Relaxed structures: P-3m1 SrZn2As2(0001) on R-3m Sb2Te3(0001)

1 cell of SrZn2As2(0001) on 1 of Sb2Te3(0001), with [1-210] along [1-210]; the film is strained by +1.9% and +1.9% in the plane and −1.1% along its normal. The learned potential PET-MAD placed the film on the substrate, for up to three pairs of terminations. DFT then relaxed up to 6 Å on each side of the interface, with the rest of the substrate held and the rest of the film rigid, and the same atoms of each slab alone.

The interface (8 As, 6 Sb, 4 Sr, 9 Te and 8 Zn atoms), relaxed in r2SCAN+rVV10:
35
Lattice="4.2821 0 0 -2.141 3.7084 0 0 0 71.68" pbc="T T F"
Te 0.005 0 7.19
Sb 2.145 1.239 8.881
Te 0.002 2.474 10.853
Sb 0 0 12.821
Te 2.141 1.236 14.522
Te 0 2.472 17.551
Sb 0 0 19.252
Te 2.141 1.236 21.226
Sb 0 2.472 23.2
Te 0 0 24.901
Te 2.141 1.236 27.93
Sb 0 2.472 29.631
Te -2.139 3.708 31.612
Sb 2.139 1.236 33.58
Te -0.011 2.479 35.287
Zn 0.008 2.48 38.113
As 0.011 0.005 38.567
Sr 2.148 1.244 40.592
As 0.006 2.481 42.538
Zn 0.009 0.007 43.235
Zn 0.009 2.48 45.105
As 0.009 0.007 45.807
Sr 2.15 1.243 47.754
As 0.009 2.479 49.703
Zn 0.009 0.007 50.405
Zn 0.009 2.48 52.274
As 0.009 0.007 52.976
Sr 2.15 1.243 54.924
As 0.009 2.479 56.872
Zn 0.009 0.007 57.574
Zn 0.009 2.48 59.443
As 0.009 0.007 60.145
Sr 2.146 1.246 62.093
As 0.007 2.476 64.172
Zn 0.008 0.007 64.503

The strained slab of P-3m1 SrZn2As2(0001) alone (8 As, 4 Sr and 8 Zn atoms), relaxed in r2SCAN+rVV10:
20
Lattice="4.2821 0 0 -2.141 3.7084 0 0 0 40.32" pbc="T T F"
Zn 0.014 2.479 6.998
As 0.011 0.006 7.331
Sr 2.153 1.243 9.41
As 0.014 2.477 11.36
Zn 0.016 0.005 12.054
Zn 0.016 2.477 13.924
As 0.016 0.005 14.626
Sr 2.157 1.241 16.573
As 0.016 2.477 18.522
Zn 0.016 0.005 19.223
Zn 0.016 2.477 21.093
As 0.016 0.005 21.795
Sr 2.157 1.241 23.743
As 0.016 2.477 25.691
Zn 0.016 0.005 26.393
Zn 0.016 2.477 28.262
As 0.016 0.005 28.964
Sr 2.154 1.243 30.912
As 0.015 2.474 32.991
Zn 0.015 0.005 33.322
